Relaxed point defects in C2H6ON2 (P21/c)

Each is one defect in a periodic cell, named by the atoms that it adds and removes. Nearby atoms may have rearranged, and its site needn't be the most stable one. Unless it was free, the lattice is the bulk crystal's, which may come from another functional.

F in place of one O atom (C16FH48N16O7, charge +1), loosely relaxed in r2SCAN+rVV10:
88
Lattice="4.641 -7.0897 0.0622 4.641 7.0897 0.0622 0.0813 0 10.2299" pbc="T T T"
H 4.564 -2.309 0.356
C 5.499 4.71 0.37
C 5.627 -2.486 0.531
H 3.261 2.454 0.637
H 4.432 4.752 0.583
H 3.508 -4.649 0.654
H 2.488 -1.094 0.735
H 5.899 3.778 0.78
N 1.5 -1.24 0.924
H 7.189 -1.118 1.001
H 5.751 -3.386 1.146
N 6.203 -1.317 1.155
C 0.824 -0.226 1.494
C 5.447 -0.314 1.643
O 4.198 -0.425 1.804
O 8.86 -0.25 1.803
H 2.598 0.699 1.944
N 1.586 0.831 1.879
H 7.129 0.83 1.903
N 6.114 0.816 1.976
H 5.613 1.594 2.396
H 1.165 1.466 2.539
H 3.589 -1.804 2.663
H 3.812 5.289 2.786
H 2.034 -2.631 3.024
N 3.055 -2.561 3.138
O 5.209 3.266 3.366
N 3.355 4.594 3.376
H 6.987 -2.453 3.488
C 3.634 -3.606 3.645
F 4.965 -3.585 3.662
C 3.989 3.431 3.654
H 3.627 0.378 4.148
H 8.177 0.391 4.183
N 7.693 2.417 4.195
N 3.256 2.454 4.229
H 6.663 2.471 4.158
H 0.997 -1.144 4.52
H 6.001 -0.923 4.672
H 2.402 2.745 4.689
H 4.791 -5.627 4.807
C 3.859 1.25 4.769
C 8.361 1.277 4.798
H 4.943 1.371 4.815
C 0.956 -1.155 5.616
H 4.568 -1.246 5.672
C 5.656 -1.154 5.689
H 3.501 1.082 5.789
H 7.965 1.131 5.806
H 1.485 -0.281 6.006
H 4.553 6.005 5.983
H 2.528 -2.513 6.109
H 7.233 -2.505 6.227
N 6.218 -2.398 6.16
N 6.163 4.722 6.228
H 5.922 -0.324 6.353
C 5.46 -3.421 6.634
O 4.203 -3.37 6.667
C 5.42 3.711 6.729
O 4.168 3.776 6.846
N 6.15 -4.534 6.997
N 6.121 2.608 7.094
H 2.508 2.657 7.111
H 7.133 2.683 7.182
H 5.656 -5.253 7.527
H 5.649 1.891 7.642
H 3.741 -1.709 7.871
H 3.691 5.375 7.949
H 2.246 -0.929 8.311
N 3.256 -1.006 8.42
N 7.864 -0.968 8.517
H 6.847 -0.899 8.483
O 0.541 0.214 8.57
O 5.199 0.167 8.707
C 3.945 0.106 8.789
C 8.573 0.147 8.832
H 3.378 -3.819 9.319
H 2.181 0.973 9.304
N 3.19 1.122 9.257
N 7.833 1.18 9.305
H 3.592 3.191 9.259
H 6.832 1.018 9.404
H 5.713 4.712 9.512
H 4.853 -4.754 9.649
C 3.774 -4.718 9.803
H 6.189 -2.663 9.793
C 3.765 2.297 9.868
H 4.841 2.147 9.967

F in place of one O atom (C16FH48N16O7, charge -1), loosely relaxed in r2SCAN+rVV10:
88
Lattice="4.641 -7.0897 0.0622 4.641 7.0897 0.0622 0.0813 0 10.2299" pbc="T T T"
H 4.653 -2.329 0.138
H 4.76 1.974 0.274
C 5.702 -2.493 0.389
H 3.192 2.723 0.61
C 5.612 4.85 0.563
H 4.526 4.86 0.641
H 3.571 -4.842 0.663
N 6.258 -1.266 0.888
H 7.266 -1.102 0.894
H 5.982 3.911 0.988
H 5.769 -3.309 1.119
N 1.488 -1.104 1.227
H 2.495 -0.954 1.183
O 8.734 -0.102 1.526
C 0.724 0.045 1.494
C 5.5 -0.373 1.551
O 4.258 -0.512 1.717
H 2.318 1.027 1.927
N 1.306 1.164 1.876
N 6.155 0.735 1.982
H 7.181 0.713 1.954
H 3.767 -2.287 2.577
H 5.668 1.415 2.558
H 4.24 5.335 2.742
N 3.167 -2.99 3.012
H 4.724 -4.35 3.121
H 2.161 -2.851 3.136
H 7.241 -2.274 3.296
N 3.653 4.746 3.32
C 3.7 -4.118 3.419
F 5.822 -2.693 3.429
O 5.303 3.162 3.583
C 4.084 3.503 3.625
H 3.558 0.577 3.787
H 2.171 2.984 3.914
N 3.133 2.645 4.034
H 4.669 -6.309 4.092
N 7.704 2.084 4.212
H 7.736 0.003 4.386
H 6.726 2.272 4.445
C 3.451 1.344 4.564
H 5.414 -1.19 4.672
H 1.802 -1.011 4.737
C 8.345 0.868 4.66
H 4.382 1.4 5.131
H 2.656 1.05 5.249
H 4.801 5.6 5.223
C 1.149 -1.285 5.569
H 8.488 0.885 5.747
C 5.426 -1.101 5.763
H 7.06 -2.407 6.077
H 4.403 -1.054 6.133
H 5.933 -0.189 6.089
H 2.663 -2.667 6.197
N 6.091 -2.253 6.344
H 1.087 -0.445 6.27
N 6.3 4.609 6.26
C 5.494 3.63 6.72
C 5.432 -3.348 6.784
O 4.245 3.766 6.806
O 4.181 -3.36 6.94
H 2.563 2.765 7.036
N 6.191 -4.432 7.076
N 6.12 2.471 7.059
H 7.129 2.507 7.189
H 5.768 -5.194 7.605
H 5.617 1.802 7.642
H 3.765 5.413 7.795
H 3.6 -1.635 7.985
N 7.917 -0.951 8.378
H 6.902 -0.945 8.363
H 2.132 -0.769 8.434
N 3.146 -0.867 8.467
O 0.546 0.278 8.501
O 5.134 0.241 8.68
C 8.577 0.172 8.745
C 3.886 0.198 8.851
N 7.806 1.177 9.212
H 4.133 3.12 9.335
H 6.825 0.952 9.377
N 3.214 1.22 9.425
H 4.771 -4.675 9.547
H 3.206 -3.85 9.463
H 6.312 -2.783 9.705
H 2.247 1.059 9.695
H 5.944 4.867 9.722
C 3.717 -4.753 9.806
C 3.912 2.323 10.051

F in place of one O atom (C16FH48N16O7, atomic moments summing to 0.7 μB), loosely relaxed in r2SCAN+rVV10:
88
Lattice="4.641 -7.0897 0.0622 4.641 7.0897 0.0622 0.0813 0 10.2299" pbc="T T T"
H 4.526 -2.107 0.184
C 5.566 -2.353 0.412
C 5.619 4.645 0.433
H 4.536 4.7 0.546
H 3.106 2.553 0.607
H 3.512 -4.705 0.739
H 2.566 -1.138 0.926
H 7.191 -1.064 0.93
H 5.969 3.719 0.899
N 1.563 -1.294 1.014
N 6.188 -1.206 1.036
H 5.585 -3.226 1.073
C 0.83 -0.257 1.492
C 5.483 -0.22 1.614
O 4.229 -0.281 1.748
O 8.854 -0.303 1.699
H 2.557 0.741 1.937
N 1.541 0.803 1.917
H 7.208 0.805 2.021
N 6.19 0.859 2.026
H 1.075 1.611 2.339
H 5.716 1.609 2.522
H 3.722 5.166 2.64
H 3.685 -1.74 2.935
F 5.437 -3.934 3.133
H 6.885 -2.774 3.126
H 2.142 -2.563 3.058
N 3.252 4.441 3.177
N 3.118 -2.48 3.354
O 5.212 3.317 3.494
C 3.951 3.359 3.579
C 3.685 -3.495 3.945
H 3.643 0.294 4.131
N 3.225 2.357 4.109
H 2.211 2.477 4.063
H 8.32 0.501 4.226
H 6.676 2.49 4.214
N 3.056 -4.597 4.297
H 1.033 -1.167 4.491
H 6.136 -1.001 4.671
C 3.793 1.193 4.739
H 4.866 1.35 4.876
C 8.357 1.338 4.935
H 4.756 -5.501 5.081
H 4.577 -1.38 5.434
C 0.884 -1.167 5.576
C 5.64 -1.221 5.624
H 3.352 1.038 5.731
H 4.454 5.9 5.837
H 7.862 1.05 5.869
H 1.293 -0.246 6.002
H 7.205 -2.596 6.113
H 2.49 -2.459 6.105
N 6.203 -2.422 6.194
H 5.747 -0.359 6.296
N 6.128 4.77 6.263
C 5.453 -3.393 6.753
C 5.426 3.729 6.766
O 4.168 3.756 6.848
O 4.205 -3.291 6.904
N 6.132 -4.515 7.109
H 2.507 2.626 7.102
N 6.146 2.666 7.181
H 7.16 2.752 7.232
H 5.654 -5.223 7.661
H 5.683 1.919 7.695
H 3.738 -1.649 7.821
H 3.659 5.403 7.881
H 2.233 -0.877 8.286
N 3.25 -0.916 8.333
H 6.832 -0.847 8.412
N 7.846 -0.936 8.457
O 0.54 0.176 8.606
O 5.179 0.254 8.667
C 8.568 0.14 8.847
C 3.925 0.174 8.762
H 3.702 3.191 9.249
N 3.163 1.151 9.293
N 7.855 1.175 9.345
H 3.499 -3.84 9.406
H 2.162 0.976 9.368
H 6.85 1.034 9.437
H 5.932 4.62 9.591
H 6.157 -2.587 9.701
H 4.905 -4.846 9.796
C 3.823 -4.762 9.898
C 3.735 2.321 9.916
H 4.776 2.117 10.178

F in place of one O atom (C16FH48N16O7, charge -2, atomic moments summing to 0.6 μB), loosely relaxed in r2SCAN+rVV10:
88
Lattice="4.641 -7.0897 0.0622 4.641 7.0897 0.0622 0.0813 0 10.2299" pbc="T T T"
H 4.721 -2.096 0.063
C 5.709 -2.356 0.454
C 5.651 4.925 0.609
H 3.353 -4.668 0.675
H 3.314 2.563 0.669
H 6.25 4.049 0.871
H 4.635 4.725 0.939
H 7.31 -1.008 0.992
H 5.607 -3.209 1.139
N 6.303 -1.198 1.082
H 2.499 -0.796 1.104
N 1.515 -1.008 1.247
O 4.293 -0.207 1.537
C 5.548 -0.144 1.488
O 8.724 -0.081 1.547
C 0.715 0.118 1.481
N 6.229 0.969 1.835
N 1.259 1.279 1.777
H 7.255 0.887 1.88
H 2.27 1.149 1.87
H 5.72 1.717 2.312
H 7.597 -2.416 2.645
H 3.858 -1.838 2.577
H 4.457 -4.207 2.778
H 2.338 -2.278 3.015
O 4.895 3.194 3.087
N 3.328 -2.382 3.254
N 2.763 3.991 3.303
C 3.773 -3.7 3.455
H 6.435 -3.386 3.473
C 3.722 3.039 3.541
H 7.995 0.6 3.847
H 4.342 0.194 3.976
H 6.59 2.72 4.083
H 5.09 5.353 4.171
N 3.35 2.02 4.297
N 7.576 2.644 4.354
H 6.47 -1.159 4.708
C 4.28 1.008 4.708
C 8.002 1.302 4.696
H 2.379 1.875 4.802
H 5.28 1.413 4.876
H 4.378 -5.741 5.033
H 4.818 -1.71 5.057
H 1.144 -0.434 5.144
C 5.275 5.69 5.196
H 2.332 -2.614 5.525
C 5.77 -1.416 5.504
H 7.341 0.915 5.479
H 3.907 0.593 5.647
F 1.475 1.373 5.668
H 4.314 5.823 5.693
N 6.047 4.708 5.947
H 5.612 -0.539 6.14
H 7.313 -2.709 6.25
N 6.313 -2.51 6.269
C 5.464 3.761 6.712
C 5.526 -3.299 7.022
O 4.276 -3.183 7.026
O 4.227 3.77 6.973
H 7.281 2.875 7.112
N 6.27 2.813 7.231
H 2.511 2.768 7.509
H 3.646 -1.537 7.686
H 5.848 2.034 7.724
N 6.184 -4.166 7.847
H 5.702 -5.061 7.936
H 3.731 5.433 7.896
N 3.2 -0.79 8.219
H 2.188 -0.675 8.176
H 6.878 -0.835 8.345
N 7.887 -0.906 8.443
O 5.201 0.269 8.544
O 0.554 0.24 8.64
C 3.944 0.232 8.693
C 8.584 0.197 8.822
N 7.826 1.235 9.249
H 3.395 -3.782 9.345
H 6.832 1.043 9.347
N 3.276 1.21 9.335
H 3.934 3.212 9.325
H 2.286 1.064 9.522
H 5.728 5.044 9.746
H 4.809 -4.741 9.828
H 6.411 -2.683 9.847
C 3.726 -4.693 9.852
C 3.928 2.33 9.975
H 4.953 2.066 10.234

F in place of one O atom (C16FH48N16O7, charge -3), loosely relaxed in r2SCAN+rVV10:
88
Lattice="4.641 -7.0897 0.0622 4.641 7.0897 0.0622 0.0813 0 10.2299" pbc="T T T"
H 4.533 -5.142 0.061
C 5.537 -2.453 0.346
H 3.329 3.096 0.42
H 7.561 2.525 0.538
C 5.781 4.919 0.585
H 7.162 -1.105 0.743
N 6.177 -1.284 0.907
H 5.527 -3.288 1.057
H 2.59 -0.767 1.126
H 5.529 4.082 1.247
N 1.611 -1.016 1.26
C 0.765 0.035 1.586
C 5.505 -0.441 1.717
O 8.78 -0.209 1.651
H 2.26 1.186 1.945
O 4.308 -0.619 2.039
H 7.232 0.631 2.019
N 1.239 1.195 1.994
N 6.214 0.628 2.159
H 3.775 -2.295 2.599
H 5.748 1.349 2.698
H 4.161 5.327 2.683
N 3.18 -3.005 3.043
H 4.683 -4.429 3.103
H 2.185 -2.841 3.219
H 7.223 -2.365 3.286
N 3.639 4.713 3.303
F 5.842 -2.838 3.356
C 3.704 -4.136 3.461
O 5.349 3.201 3.567
C 4.113 3.493 3.618
H 3.533 0.502 4.032
N 3.201 2.586 4.01
H 2.228 2.905 3.966
H 4.615 -6.333 4.152
N 7.708 2.111 4.303
H 7.674 0.03 4.551
H 6.777 2.353 4.639
H 5.512 -1.295 4.652
H 1.804 -0.874 4.674
C 3.56 1.369 4.701
C 8.32 0.884 4.76
H 4.569 1.469 5.106
H 4.838 5.799 5.344
H 2.871 1.258 5.541
C 1.236 -1.14 5.572
C 5.448 -1.272 5.745
H 8.531 0.947 5.831
H 4.395 -1.228 6.025
H 6.987 -2.686 6.077
N 1.724 -2.373 6.125
H 2.731 -2.55 6.25
H 5.906 -0.369 6.158
N 6.034 -2.451 6.339
H 1.294 -0.308 6.283
C 5.522 3.744 6.616
O 4.278 3.897 6.637
C 5.301 -3.568 6.728
N 5.963 -4.693 6.873
O 4.036 -3.375 6.956
N 6.13 2.578 6.97
H 7.145 2.653 7.1
H 5.362 -5.366 7.351
H 5.634 1.84 7.522
H 3.43 1 7.682
H 8.192 -1.701 7.766
H 3.734 -1.483 7.984
H 6.71 -0.874 8.233
N 7.719 -1.001 8.335
H 2.305 -0.834 8.492
O 5.231 0.466 8.471
C 3.875 0.485 8.564
N 3.31 -0.866 8.675
O 0.413 0.074 8.653
C 8.441 0.062 8.791
H 3.397 3.144 8.859
H 3.763 -4.029 9.183
H 6.664 0.964 9.215
N 7.696 1.076 9.28
H 6.157 -2.751 9.675
C 3.772 2.602 9.742
H 4.864 2.674 9.736
H 2.388 1.122 9.811
N 3.407 1.2 9.777
C 3.643 -4.871 9.874
H 2.017 -2.489 10.076
H 4.986 5.166 10.212
H 4.604 -2.18 10.276

F in place of one O atom (C16FH48N16O7, charge +1), loosely relaxed in HSE06:
88
Lattice="4.641 -7.0897 0.0622 4.641 7.0897 0.0622 0.0813 0 10.2299" pbc="T T T"
H 4.609 -2.321 0.327
C 5.515 4.721 0.349
C 5.665 -2.494 0.516
H 3.213 2.46 0.642
H 4.45 4.761 0.551
H 3.449 -4.655 0.673
H 2.495 -1.091 0.74
H 5.903 3.786 0.754
N 1.51 -1.244 0.912
H 7.209 -1.128 1.008
H 5.777 -3.392 1.129
N 6.227 -1.335 1.147
C 0.849 -0.257 1.541
C 5.475 -0.358 1.676
O 4.229 -0.478 1.83
O 8.892 -0.282 1.855
H 2.626 0.647 2.011
N 1.618 0.765 1.978
H 7.141 0.77 1.967
N 6.134 0.743 2.065
H 5.628 1.537 2.438
H 3.608 -1.859 2.611
H 1.194 1.429 2.599
H 3.825 5.24 2.77
H 2.055 -2.682 2.962
N 3.07 -2.631 3.056
O 5.209 3.209 3.343
N 3.36 4.517 3.315
H 7.002 -2.511 3.453
C 3.645 -3.656 3.607
F 4.969 -3.651 3.625
C 3.995 3.377 3.626
H 6.665 2.457 4.135
H 3.644 0.361 4.167
H 8.187 0.38 4.2
N 3.259 2.426 4.236
N 7.689 2.399 4.183
H 1.061 -1.135 4.506
H 6.05 -0.916 4.66
H 2.4 2.736 4.663
C 3.844 1.231 4.793
C 8.333 1.269 4.813
H 4.753 -5.637 4.874
H 4.919 1.353 4.885
H 4.59 -1.239 5.603
C 0.974 -1.144 5.596
C 5.672 -1.149 5.659
H 3.442 1.057 5.789
H 7.899 1.119 5.799
H 4.563 6.014 5.921
H 1.48 -0.266 5.999
H 2.523 -2.499 6.12
N 6.217 -2.383 6.145
H 7.225 -2.488 6.239
N 6.162 4.746 6.225
H 5.906 -0.318 6.327
C 5.453 -3.375 6.653
O 4.202 -3.314 6.681
C 5.42 3.759 6.763
O 4.173 3.832 6.874
N 6.13 -4.466 7.071
H 2.49 2.709 7.158
N 6.107 2.675 7.172
H 7.117 2.731 7.229
H 5.634 -5.206 7.56
H 5.631 1.941 7.684
H 3.721 -1.661 7.814
H 3.676 5.425 7.899
H 2.23 -0.869 8.253
N 3.239 -0.932 8.325
N 7.848 -0.89 8.416
H 6.835 -0.84 8.415
O 0.513 0.266 8.538
O 5.175 0.219 8.672
C 3.927 0.147 8.751
C 8.551 0.193 8.796
H 3.367 -3.813 9.35
H 2.173 0.987 9.3
N 3.177 1.135 9.271
N 7.815 1.196 9.318
H 3.59 3.193 9.281
H 6.819 1.028 9.404
H 5.745 4.727 9.498
H 4.821 -4.752 9.704
C 3.744 -4.717 9.832
H 6.238 -2.669 9.789
C 3.741 2.299 9.89
H 4.809 2.147 10.017

F in place of one O atom (C16FH48N16O7, atomic moments summing to 0.7 μB), loosely relaxed in HSE06:
88
Lattice="4.641 -7.0897 0.0622 4.641 7.0897 0.0622 0.0813 0 10.2299" pbc="T T T"
H 4.562 -2.099 0.12
C 5.586 -2.345 0.384
C 5.641 4.643 0.426
H 4.563 4.706 0.517
H 3.051 2.559 0.621
H 3.447 -4.699 0.739
H 2.577 -1.147 0.931
H 7.2 -1.07 0.938
H 5.97 3.717 0.899
H 5.578 -3.216 1.04
N 1.579 -1.308 1.01
N 6.199 -1.212 1.019
C 0.847 -0.304 1.538
C 5.494 -0.254 1.64
O 8.876 -0.352 1.737
O 4.247 -0.325 1.781
N 1.55 0.736 2.003
H 2.562 0.687 1.99
H 7.223 0.744 2.077
N 6.21 0.784 2.113
H 1.086 1.564 2.376
H 5.736 1.553 2.571
H 3.732 5.121 2.612
H 3.703 -1.789 2.894
H 2.174 -2.622 3.009
F 5.408 -4 3.113
H 6.895 -2.823 3.081
N 3.26 4.374 3.109
N 3.152 -2.544 3.295
O 5.212 3.247 3.471
C 3.959 3.314 3.554
C 3.712 -3.547 3.92
H 2.212 2.455 4.038
H 3.638 0.283 4.149
N 3.218 2.336 4.102
H 6.701 2.466 4.199
N 3.074 -4.622 4.291
H 8.35 0.482 4.263
H 1.111 -1.164 4.486
H 6.183 -0.985 4.667
C 3.768 1.183 4.751
H 4.827 1.338 4.917
C 8.346 1.324 4.956
H 4.726 -5.518 5.149
H 4.616 -1.368 5.379
C 0.913 -1.165 5.559
C 5.665 -1.212 5.597
H 3.296 1.03 5.72
H 4.48 5.902 5.769
H 7.819 1.029 5.86
H 1.298 -0.242 5.994
H 7.204 -2.589 6.108
H 2.498 -2.452 6.124
N 6.208 -2.407 6.174
H 5.747 -0.356 6.271
N 6.14 4.783 6.262
C 5.451 -3.348 6.765
C 5.421 3.777 6.794
O 4.211 -3.226 6.916
O 4.17 3.813 6.885
H 2.492 2.679 7.147
N 6.121 -4.439 7.188
N 6.136 2.729 7.24
H 7.147 2.795 7.264
H 5.638 -5.168 7.703
H 5.669 1.968 7.722
H 3.718 -1.591 7.775
H 3.642 5.457 7.828
H 2.217 -0.819 8.249
N 3.23 -0.841 8.256
H 6.816 -0.787 8.349
N 7.827 -0.86 8.362
O 0.515 0.233 8.579
O 5.153 0.323 8.633
C 3.906 0.217 8.734
C 8.548 0.186 8.803
N 3.152 1.162 9.323
H 3.695 3.19 9.291
H 3.478 -3.836 9.415
H 2.156 0.987 9.375
H 6.831 1.044 9.429
N 7.832 1.187 9.351
H 5.978 4.615 9.595
H 6.203 -2.585 9.699
H 4.864 -4.843 9.831
C 3.786 -4.757 9.911
C 3.704 2.324 9.956
H 4.728 2.119 10.25

F in place of one O atom (C16FH48N16O7, charge -1), relaxed in HSE06:
88
Lattice="4.641 -7.0897 0.0622 4.641 7.0897 0.0622 0.0813 0 10.2299" pbc="T T T"
H 4.687 -2.337 0.089
H 4.718 1.971 0.331
C 5.726 -2.497 0.37
C 5.643 4.849 0.532
H 3.147 2.711 0.631
H 4.559 4.857 0.593
H 3.518 -4.835 0.67
N 6.261 -1.275 0.886
H 7.265 -1.118 0.919
H 6.001 3.909 0.955
H 5.774 -3.311 1.1
N 1.508 -1.12 1.207
H 2.511 -0.971 1.196
O 8.753 -0.144 1.54
C 0.738 -0.004 1.521
C 5.505 -0.413 1.585
O 4.27 -0.559 1.74
H 7.186 0.649 2.019
H 2.311 0.961 1.996
N 1.303 1.096 1.956
N 6.165 0.655 2.073
H 3.798 -2.342 2.572
H 5.674 1.357 2.61
H 4.276 5.281 2.686
N 3.186 -3.052 2.969
H 2.188 -2.896 3.093
H 4.745 -4.376 3.166
H 7.279 -2.326 3.234
N 3.681 4.674 3.229
C 3.718 -4.155 3.429
F 5.847 -2.735 3.419
O 5.315 3.107 3.551
C 4.104 3.457 3.591
H 3.569 0.567 3.805
H 2.196 2.969 3.895
N 3.15 2.626 4.03
H 4.671 -6.311 4.159
N 7.708 2.065 4.217
H 7.746 -0.011 4.396
H 6.725 2.249 4.409
H 5.46 -1.178 4.638
C 3.44 1.335 4.574
H 1.84 -1.006 4.745
C 8.331 0.859 4.69
H 2.622 1.046 5.228
H 4.348 1.384 5.174
H 4.83 5.61 5.176
C 1.162 -1.278 5.553
C 5.437 -1.091 5.725
H 8.433 0.879 5.778
H 7.053 -2.395 6.076
H 4.405 -1.047 6.056
H 5.925 -0.177 6.063
H 2.651 -2.649 6.222
H 1.078 -0.436 6.244
N 6.086 -2.231 6.324
N 6.293 4.63 6.264
C 5.424 -3.297 6.806
C 5.485 3.679 6.757
O 4.244 3.828 6.847
O 4.177 -3.303 6.957
N 6.102 2.541 7.139
H 2.548 2.826 7.093
N 6.179 -4.356 7.155
H 7.109 2.556 7.233
H 5.749 -5.138 7.64
H 5.596 1.854 7.692
H 3.739 5.461 7.749
H 3.589 -1.58 7.937
H 6.883 -0.892 8.318
N 7.894 -0.884 8.299
N 3.133 -0.788 8.369
H 2.121 -0.707 8.365
O 0.515 0.323 8.459
C 8.554 0.211 8.711
O 5.113 0.291 8.656
C 3.872 0.24 8.822
N 7.788 1.192 9.218
H 6.812 0.962 9.374
N 3.199 1.227 9.439
H 4.119 3.114 9.384
H 3.195 -3.844 9.469
H 4.746 -4.676 9.585
H 6.357 -2.785 9.704
H 2.234 1.057 9.687
H 5.997 4.868 9.702
C 3.691 -4.749 9.819
C 3.881 2.314 10.087

F in place of one O atom (C16FH48N16O7, charge -2, atomic moments summing to 0.6 μB), loosely relaxed in HSE06:
88
Lattice="4.641 -7.0897 0.0622 4.641 7.0897 0.0622 0.0813 0 10.2299" pbc="T T T"
C 5.734 -2.364 0.433
C 5.681 4.909 0.587
H 3.298 -4.668 0.68
H 3.252 2.565 0.661
H 6.271 4.031 0.851
H 4.66 4.708 0.894
H 7.324 -1.028 0.989
H 5.618 -3.213 1.115
N 6.321 -1.216 1.063
H 2.505 -0.82 1.131
N 1.523 -1.038 1.243
C 5.563 -0.189 1.51
C 0.712 0.064 1.506
O 4.316 -0.257 1.551
O 8.733 -0.139 1.571
N 1.247 1.214 1.83
H 7.262 0.826 1.934
N 6.239 0.903 1.901
H 2.253 1.091 1.924
H 5.73 1.663 2.352
H 7.63 -2.44 2.626
H 3.884 -1.902 2.569
H 4.498 -4.271 2.844
H 2.356 -2.353 2.962
O 4.903 3.149 3.074
N 3.336 -2.45 3.221
N 2.774 3.938 3.24
H 6.449 -3.416 3.427
C 3.787 -3.743 3.484
C 3.733 3.01 3.524
H 8.017 0.582 3.897
H 4.354 0.199 4.003
H 6.602 2.685 4.083
H 5.139 5.371 4.163
N 3.357 2.016 4.303
N 7.58 2.614 4.364
H 6.499 -1.172 4.698
C 4.268 1.005 4.732
C 7.999 1.288 4.739
H 2.395 1.888 4.792
H 5.26 1.404 4.934
H 4.847 -1.717 5
H 4.359 -5.757 5.105
H 1.159 -0.416 5.146
C 5.296 5.707 5.19
C 5.782 -1.425 5.475
H 7.317 0.903 5.497
H 2.335 -2.591 5.554
H 3.863 0.588 5.653
F 1.474 1.381 5.674
H 4.325 5.844 5.658
N 6.045 4.734 5.946
H 5.609 -0.541 6.088
H 7.301 -2.697 6.264
N 6.306 -2.495 6.259
C 5.461 3.822 6.734
C 5.519 -3.261 7.025
O 4.274 -3.124 7.039
O 4.228 3.85 6.989
H 7.26 2.932 7.152
N 6.255 2.894 7.286
H 2.49 2.809 7.516
H 3.637 -1.481 7.643
H 5.825 2.099 7.74
N 6.167 -4.127 7.843
H 3.711 5.484 7.851
H 5.687 -5.015 7.955
N 3.19 -0.708 8.131
H 2.181 -0.605 8.103
H 6.863 -0.777 8.3
N 7.871 -0.834 8.359
O 5.182 0.326 8.518
O 0.529 0.282 8.622
C 3.929 0.277 8.657
C 8.565 0.238 8.792
N 7.81 1.256 9.249
H 6.818 1.066 9.323
N 3.26 1.219 9.339
H 3.929 3.207 9.348
H 3.403 -3.771 9.369
H 2.273 1.064 9.503
H 5.781 5.034 9.729
H 6.434 -2.691 9.832
H 4.781 -4.754 9.878
C 3.701 -4.691 9.871
C 3.894 2.326 9.991
H 4.836 -2.103 10.267
H 4.905 2.066 10.288

F in place of one O atom (C16FH48N16O7, charge -3), loosely relaxed in HSE06:
88
Lattice="4.641 -7.0897 0.0622 4.641 7.0897 0.0622 0.0813 0 10.2299" pbc="T T T"
H 4.486 -5.136 0.082
C 5.556 -2.453 0.341
H 3.288 3.098 0.408
H 7.518 2.536 0.527
C 5.8 4.926 0.567
H 7.161 -1.111 0.763
N 6.18 -1.3 0.912
H 5.542 -3.291 1.041
H 2.596 -0.777 1.143
H 5.538 4.082 1.209
N 1.619 -1.026 1.251
C 0.772 0.002 1.609
C 5.518 -0.48 1.744
O 8.797 -0.245 1.676
O 4.318 -0.663 2.045
N 1.245 1.142 2.05
H 2.26 1.138 1.998
H 7.237 0.571 2.071
N 6.229 0.554 2.235
H 3.795 -2.36 2.597
H 4.175 5.274 2.63
H 5.757 1.3 2.724
N 3.187 -3.071 3.01
H 4.703 -4.462 3.161
H 2.198 -2.896 3.167
H 7.242 -2.421 3.234
N 3.65 4.637 3.219
F 5.852 -2.877 3.366
C 3.702 -4.179 3.474
O 5.346 3.134 3.528
C 4.122 3.44 3.579
H 3.548 0.488 4.043
N 3.215 2.562 4.016
H 2.25 2.888 3.961
H 4.62 -6.332 4.242
N 7.703 2.089 4.329
H 5.552 -1.295 4.642
H 7.677 0.026 4.586
H 6.762 2.337 4.618
H 1.851 -0.865 4.663
C 3.552 1.356 4.707
C 8.308 0.883 4.813
H 4.54 1.449 5.152
H 4.875 5.81 5.28
C 1.26 -1.13 5.54
H 2.841 1.239 5.521
C 5.464 -1.268 5.73
H 8.475 0.945 5.887
H 4.409 -1.222 5.984
H 6.989 -2.674 6.091
N 1.732 -2.353 6.104
H 5.908 -0.359 6.138
H 1.292 -0.299 6.25
H 2.731 -2.531 6.26
N 6.04 -2.434 6.34
C 5.526 3.793 6.632
O 4.291 3.969 6.646
C 5.304 -3.528 6.746
N 5.961 -4.64 6.924
O 4.049 -3.329 6.967
N 6.119 2.648 7.03
H 7.13 2.712 7.151
H 5.364 -5.309 7.402
H 5.617 1.891 7.548
H 8.177 -1.66 7.744
H 3.413 1.057 7.681
H 3.745 -1.445 7.965
H 6.694 -0.824 8.193
N 7.701 -0.94 8.277
H 2.306 -0.799 8.449
O 5.21 0.519 8.442
C 3.857 0.521 8.55
N 3.304 -0.833 8.643
O 0.382 0.105 8.633
C 8.416 0.096 8.774
H 3.384 3.15 8.856
H 3.745 -4.026 9.193
H 6.644 0.985 9.199
N 7.67 1.092 9.282
H 6.19 -2.746 9.682
C 3.751 2.612 9.74
H 4.837 2.698 9.75
H 2.382 1.13 9.784
N 3.394 1.212 9.758
C 3.608 -4.866 9.879
H 2.036 -2.479 10.062
H 5.016 5.178 10.189
H 4.628 -2.193 10.259
